Relaxed structures from a DFT study of the reaction Hf* + SiCl4(g) → [1 Si in Hf's place]* + HfCl4(g) at a top Hf atom (originally bonded to 5 O) on bare amorphous HfO2

They can include metastable forms and reference structures, such as a clean host or a free molecule. Learned potentials proposed many of the starting structures, and made any amorphous part.

A slab (H6Hf27O59Si), relaxed in r2SCAN+rVV10 with the first 49 atoms held:
93
Lattice="11.0452 0 0 -0.3012 10.8186 0 0 0 30" pbc="T T F"
H 3.936 6.808 6
O 4.147 7.473 6.655
H 0.503 1.544 7.021
H 2.618 3.776 7.005
O 1.034 0.885 7.479
O 1.971 3.436 7.627
H 6.892 8.544 7.691
O 1.544 9.102 7.87
O 9.528 8.735 8.066
Hf 3.057 7.979 8.209
H 4.377 10.627 8.22
O 2.018 6.307 8.3
O 4.565 9.685 8.312
O 6.901 8.257 8.61
Hf -0.088 9.996 8.559
O 10.165 4.413 8.75
Hf 2.333 1.742 8.914
O 4.261 1.958 8.916
Hf 1.026 4.792 8.981
H 6.879 6.044 8.958
O 9.872 0.572 9.287
O 6.962 5.309 9.578
O 7.571 2.533 9.751
Hf 8.725 8.243 9.782
O 1.72 0.124 9.932
Hf 5.617 9.168 10.042
O 1.548 3.061 10.13
Hf 8.717 4.309 10.109
O 3.958 7.954 10.117
Hf 5.618 2.347 10.356
O 9.403 6.454 10.389
O 10.53 9.066 10.431
O 5.564 0.263 10.567
Hf 8.797 1.012 10.78
O 7.66 9.826 10.836
O 0.983 5.385 10.872
O 5.046 4.194 10.951
O 6.887 7.56 10.973
O 9.74 2.813 11.216
Hf 6.206 5.764 11.69
O 1.466 8.172 11.661
Hf 0.733 10.249 11.7
Hf -0.152 6.857 11.828
Hf 0.517 3.438 11.92
O 7.726 4.499 11.956
O 4.279 2.079 12.061
O 6.846 1.814 12.203
Hf 3.387 7.977 12.179
O 5.192 9.052 12.168
O 9.951 0.165 12.258
O 1.021 1.431 12.315
O 4.193 6.111 12.398
O 2.87 10.147 12.6
Hf 5.131 0.298 12.657
O 10.421 5.112 12.746
Hf 4.03 3.97 12.804
O 9.351 8.126 12.791
Hf 7.351 8.712 12.761
O 2.085 3.978 13.123
O 6.754 6.853 13.426
Hf 7.589 3.103 13.546
O 6.632 10.449 13.59
O 5.853 4.258 13.705
O 0.456 9.931 13.76
O 0.374 7.103 13.859
Hf 10.769 1.03 13.962
O -0.057 3.084 13.959
O 2.915 8.032 14.25
O 8.834 1.665 14.296
O 4.409 0.476 14.561
O 8.456 4.694 14.717
Hf 10.1 8.602 14.743
Hf 10.479 5.135 14.833
O 3.726 3.644 14.939
Si 1.65 7.25 14.938
O 7.908 8.674 14.902
Hf 2.296 10.222 14.86
O 1.608 1.257 15.087
Hf 1.713 3.297 15.109
Hf 7.937 0.052 15.25
O 6.536 2.215 15.201
Hf 7.562 6.455 15.207
O 1.708 5.71 15.339
O 9.645 10.487 15.424
O 9.55 6.804 15.677
O 0.984 8.476 15.807
Hf 5.461 3.784 15.868
O 0.222 3.943 16.215
O 6.263 5.573 16.335
Hf 4.963 0.72 16.485
O 3.107 10.362 16.663
O 6.4 10.674 16.74
O 4.779 2.537 17.226

A slab (H6Hf27O59Si), relaxed in r2SCAN+rVV10 with the first 49 atoms held:
93
Lattice="11.0452 0 0 -0.3012 10.8186 0 0 0 30" pbc="T T F"
H 3.936 6.808 6
O 4.147 7.473 6.655
H 0.503 1.544 7.021
H 2.618 3.776 7.005
O 1.034 0.885 7.479
O 1.971 3.436 7.627
H 6.892 8.544 7.691
O 1.544 9.102 7.87
O 9.528 8.735 8.066
Hf 3.057 7.979 8.209
H 4.377 10.627 8.22
O 2.018 6.307 8.3
O 4.565 9.685 8.312
O 6.901 8.257 8.61
Hf -0.088 9.996 8.559
O 10.165 4.413 8.75
Hf 2.333 1.742 8.914
O 4.261 1.958 8.916
Hf 1.026 4.792 8.981
H 6.879 6.044 8.958
O 9.872 0.572 9.287
O 6.962 5.309 9.578
O 7.571 2.533 9.751
Hf 8.725 8.243 9.782
O 1.72 0.124 9.932
Hf 5.617 9.168 10.042
O 1.548 3.061 10.13
Hf 8.717 4.309 10.109
O 3.958 7.954 10.117
Hf 5.618 2.347 10.356
O 9.403 6.454 10.389
O 10.53 9.066 10.431
O 5.564 0.263 10.567
Hf 8.797 1.012 10.78
O 7.66 9.826 10.836
O 0.983 5.385 10.872
O 5.046 4.194 10.951
O 6.887 7.56 10.973
O 9.74 2.813 11.216
Hf 6.206 5.764 11.69
O 1.466 8.172 11.661
Hf 0.733 10.249 11.7
Hf -0.152 6.857 11.828
Hf 0.517 3.438 11.92
O 7.726 4.499 11.956
O 4.279 2.079 12.061
O 6.846 1.814 12.203
Hf 3.387 7.977 12.179
O 5.192 9.052 12.168
O 9.924 0.132 12.262
O 2.869 10.161 12.296
O 1.01 1.454 12.38
O 4.177 6.104 12.396
Hf 5.038 0.26 12.646
O 10.363 5.127 12.701
Hf 3.995 3.94 12.756
Hf 7.362 8.733 12.769
O 9.486 8.059 12.911
O 2.041 4.084 13.134
O 6.781 6.868 13.387
Hf 7.409 3.095 13.648
O 6.586 10.405 13.592
O 0.464 9.886 13.806
O 5.681 4.413 13.861
Hf 10.654 0.978 13.97
O 10.911 3.069 13.982
O 0.762 6.721 14.091
O 3.027 8.257 14.238
O 8.785 1.731 14.36
O 4.261 0.347 14.512
Hf 10.411 5.111 14.723
O 3.692 3.183 14.776
O 8.397 4.69 14.754
Hf 10.171 8.616 14.814
O 6.38 1.939 14.918
O 7.905 8.638 14.897
Hf 1.697 3.118 14.965
Si 2.034 7.232 15.067
Hf 2.264 10.265 15.15
O 1.359 1.168 15.191
Hf 7.583 6.547 15.175
Hf 7.736 0.179 15.269
O 9.528 10.462 15.407
O 2.993 6.016 15.622
O 9.611 6.799 15.638
Hf 4.669 4.761 15.826
O 1.194 8.413 15.905
O 0.691 4.401 16.013
Hf 4.913 1.352 16.265
O 6.123 6.011 16.3
O 3.329 0.175 16.782
O 6.458 0.194 16.752
O 4.835 3.266 17.041

A slab (H6Hf27O59Si), relaxed in r2SCAN+rVV10 with the first 49 atoms held:
93
Lattice="11.0452 0 0 -0.3012 10.8186 0 0 0 30" pbc="T T F"
H 3.936 6.808 6
O 4.147 7.473 6.655
H 0.503 1.544 7.021
H 2.618 3.776 7.005
O 1.034 0.885 7.479
O 1.971 3.436 7.627
H 6.892 8.544 7.691
O 1.544 9.102 7.87
O 9.528 8.735 8.066
Hf 3.057 7.979 8.209
H 4.377 10.627 8.22
O 2.018 6.307 8.3
O 4.565 9.685 8.312
O 6.901 8.257 8.61
Hf -0.088 9.996 8.559
O 10.165 4.413 8.75
Hf 2.333 1.742 8.914
O 4.261 1.958 8.916
Hf 1.026 4.792 8.981
H 6.879 6.044 8.958
O 9.872 0.572 9.287
O 6.962 5.309 9.578
O 7.571 2.533 9.751
Hf 8.725 8.243 9.782
O 1.72 0.124 9.932
Hf 5.617 9.168 10.042
O 1.548 3.061 10.13
Hf 8.717 4.309 10.109
O 3.958 7.954 10.117
Hf 5.618 2.347 10.356
O 9.403 6.454 10.389
O 10.53 9.066 10.431
O 5.564 0.263 10.567
Hf 8.797 1.012 10.78
O 7.66 9.826 10.836
O 0.983 5.385 10.872
O 5.046 4.194 10.951
O 6.887 7.56 10.973
O 9.74 2.813 11.216
Hf 6.206 5.764 11.69
O 1.466 8.172 11.661
Hf 0.733 10.249 11.7
Hf -0.152 6.857 11.828
Hf 0.517 3.438 11.92
O 7.726 4.499 11.956
O 4.279 2.079 12.061
O 6.846 1.814 12.203
Hf 3.387 7.977 12.179
O 5.192 9.052 12.168
O 0.882 1.388 12.306
O 9.745 0.119 12.351
O 4.127 6.118 12.391
O 2.743 10.215 12.593
O 10.402 5.114 12.712
Hf 7.408 8.756 12.734
Hf 3.957 3.957 12.752
Hf 5.229 0.445 12.85
O 9.465 7.993 12.928
O 2.042 3.925 13.159
O 6.827 6.919 13.354
Hf 7.396 3.151 13.638
O 0.338 9.77 13.672
O 6.642 10.381 13.656
O 5.758 4.584 13.772
Hf 10.584 1.01 13.976
O 10.894 3.009 14.04
O 0.815 6.649 14.133
O 3.052 8.155 14.202
O 6.002 1.959 14.439
O 8.644 1.704 14.514
Hf 2.207 10.128 14.594
O 4.24 0.24 14.747
O 3.811 3.424 14.769
O 8.45 4.647 14.768
Hf 10.525 4.995 14.753
Hf 10.165 8.592 14.847
O 7.974 8.657 14.937
O 1.365 0.96 15
Hf 7.697 6.549 15.102
Si 2.034 7.217 15.107
Hf 1.916 2.894 15.318
Hf 7.809 0.063 15.362
O 9.592 10.46 15.478
O 9.693 6.762 15.643
Hf 4.792 5.06 15.697
O 3.005 6.125 15.79
O 1.227 8.51 15.811
O 0.765 4.303 16.068
Hf 4.943 1.825 16.158
O 6.17 6.367 16.217
O 6.49 0.559 16.692
O 3.029 2.023 16.717
O 5.443 3.653 16.815
